Relaxed structures: Zn0.0625Cd0.9375Se/Cd0.375Mg0.625Se0.5Te0.5 on Zn0.125Cd0.875Se(001)

Each layer is strained to the substrate's lattice, and an alloy is one quasirandom cell.

Bulk Cd0.375Mg0.625Se0.5Te0.5, strained in its (001) plane (6 Cd, 10 Mg, 8 Se and 8 Te atoms), relaxed in r2SCAN+rVV10:
32
Lattice="8.5659 0 0 0 8.5659 0 0 0 12.9379" pbc="T T T"
Cd 4.352 4.301 0.661
Mg 8.451 4.398 0.761
Mg 4.285 8.562 0.798
Cd 0.011 8.469 0.895
Se 6.429 4.32 2.311
Se 6.345 8.514 2.325
Te 2.133 4.363 2.365
Se 2.235 8.479 2.35
Cd 6.418 2.14 3.813
Cd 2.17 2.044 3.921
Cd 6.359 6.41 3.951
Mg 2.284 6.563 4.045
Te 8.535 2.04 5.631
Te 0.021 6.476 5.625
Se 4.289 6.486 5.633
Te 4.332 2.132 5.676
Mg 4.284 4.45 7.168
Cd 0.009 4.253 7.324
Mg 4.396 8.45 7.288
Mg 8.425 8.538 7.451
Te 2.173 8.525 8.94
Te 2.233 4.318 9.005
Te 6.343 4.319 9.001
Se 6.363 8.52 8.963
Mg 6.285 2.003 10.512
Mg 2.283 2.114 10.636
Mg 6.398 6.558 10.634
Mg 2.118 6.45 10.752
Te 8.531 2.129 12.136
Se 8.508 6.416 12.129
Se 4.299 6.53 12.138
Se 4.325 2.048 12.171

A superlattice of the two layers (33 Cd, 13 Mg, 36 Se, 12 Te and 2 Zn atoms), relaxed in r2SCAN:
96
Lattice="8.5659 0 0 0 8.5659 0 0 0 37.764" pbc="T T T"
Cd 0.003 4.289 0.746
Cd 4.272 4.364 0.702
Cd 4.291 8.498 0.725
Zn 8.542 8.541 0.79
Se 6.515 8.546 2.198
Se 2.04 8.553 2.171
Se 2.155 4.299 2.28
Se 6.405 4.303 2.268
Cd 2.138 2.113 3.768
Cd 6.425 2.123 3.767
Cd 6.439 6.444 3.811
Cd 2.124 6.457 3.802
Se 4.282 2.136 5.325
Se 8.565 2.145 5.326
Se 4.279 6.431 5.34
Se 0.001 6.424 5.367
Cd 0 0.013 6.887
Cd 4.284 0.005 6.891
Cd 0.001 4.272 6.898
Cd 4.283 4.28 6.899
Se 2.139 0.002 8.432
Se 6.428 0.002 8.433
Se 2.133 4.282 8.461
Se 6.434 4.282 8.462
Cd 2.112 2.126 10.001
Cd 6.457 2.125 10.003
Cd 2.113 6.441 10
Cd 6.456 6.442 10.003
Se 4.283 2.142 11.5
Se 4.283 6.421 11.508
Se 0.003 2.034 11.603
Se 0.003 6.532 11.606
Zn 0.009 0.002 13.017
Cd 4.276 0.004 13.046
Cd 0.001 4.281 13.033
Cd 4.286 4.277 13.046
Se 6.55 0.011 14.43
Se 2.017 0.008 14.458
Se 2.141 4.269 14.582
Se 6.428 4.269 14.583
Cd 6.449 6.477 16.033
Cd 2.097 2.101 16.095
Cd 6.473 2.084 16.079
Cd 2.12 6.458 16.054
Se 4.291 2.045 17.588
Se 8.557 6.397 17.629
Se 4.294 6.523 17.567
Se 8.56 2.15 17.703
Cd 4.32 4.288 19.01
Mg 8.467 4.303 19.085
Mg 4.282 8.561 19.124
Cd 0.014 8.525 19.215
Se 6.432 4.311 20.621
Se 6.346 8.537 20.636
Te 2.116 4.356 20.72
Se 2.237 8.495 20.674
Cd 6.408 2.149 22.144
Cd 6.369 6.416 22.248
Cd 2.175 2.041 22.267
Mg 2.282 6.572 22.358
Te 0.023 6.493 23.938
Se 4.294 6.481 23.938
Te 8.529 2.042 23.961
Te 4.336 2.117 24.016
Mg 4.287 4.444 25.472
Cd 0.013 4.268 25.63
Mg 4.404 8.429 25.61
Mg 8.429 8.54 25.769
Te 2.241 4.32 27.309
Te 6.342 4.321 27.299
Te 2.179 8.524 27.254
Se 6.368 8.516 27.277
Mg 6.285 2.011 28.803
Mg 2.284 2.118 28.936
Mg 6.408 6.545 28.93
Mg 2.142 6.442 29.054
Te 8.527 2.149 30.42
Se 8.519 6.42 30.402
Se 4.315 6.519 30.434
Se 4.328 2.046 30.464
Cd 4.357 4.294 31.903
Mg 8.429 4.419 31.974
Mg 4.291 8.552 32.011
Cd 0.012 8.477 32.093
Se 6.353 8.511 33.534
Se 6.44 4.335 33.556
Te 2.104 4.376 33.567
Se 2.232 8.473 33.553
Cd 6.468 2.128 35.023
Cd 2.111 2.05 35.101
Cd 6.353 6.435 35.202
Mg 2.276 6.56 35.251
Te 4.312 2.142 36.792
Se 4.263 6.439 36.822
Te 8.546 2.019 36.903
Te 0.035 6.536 36.87
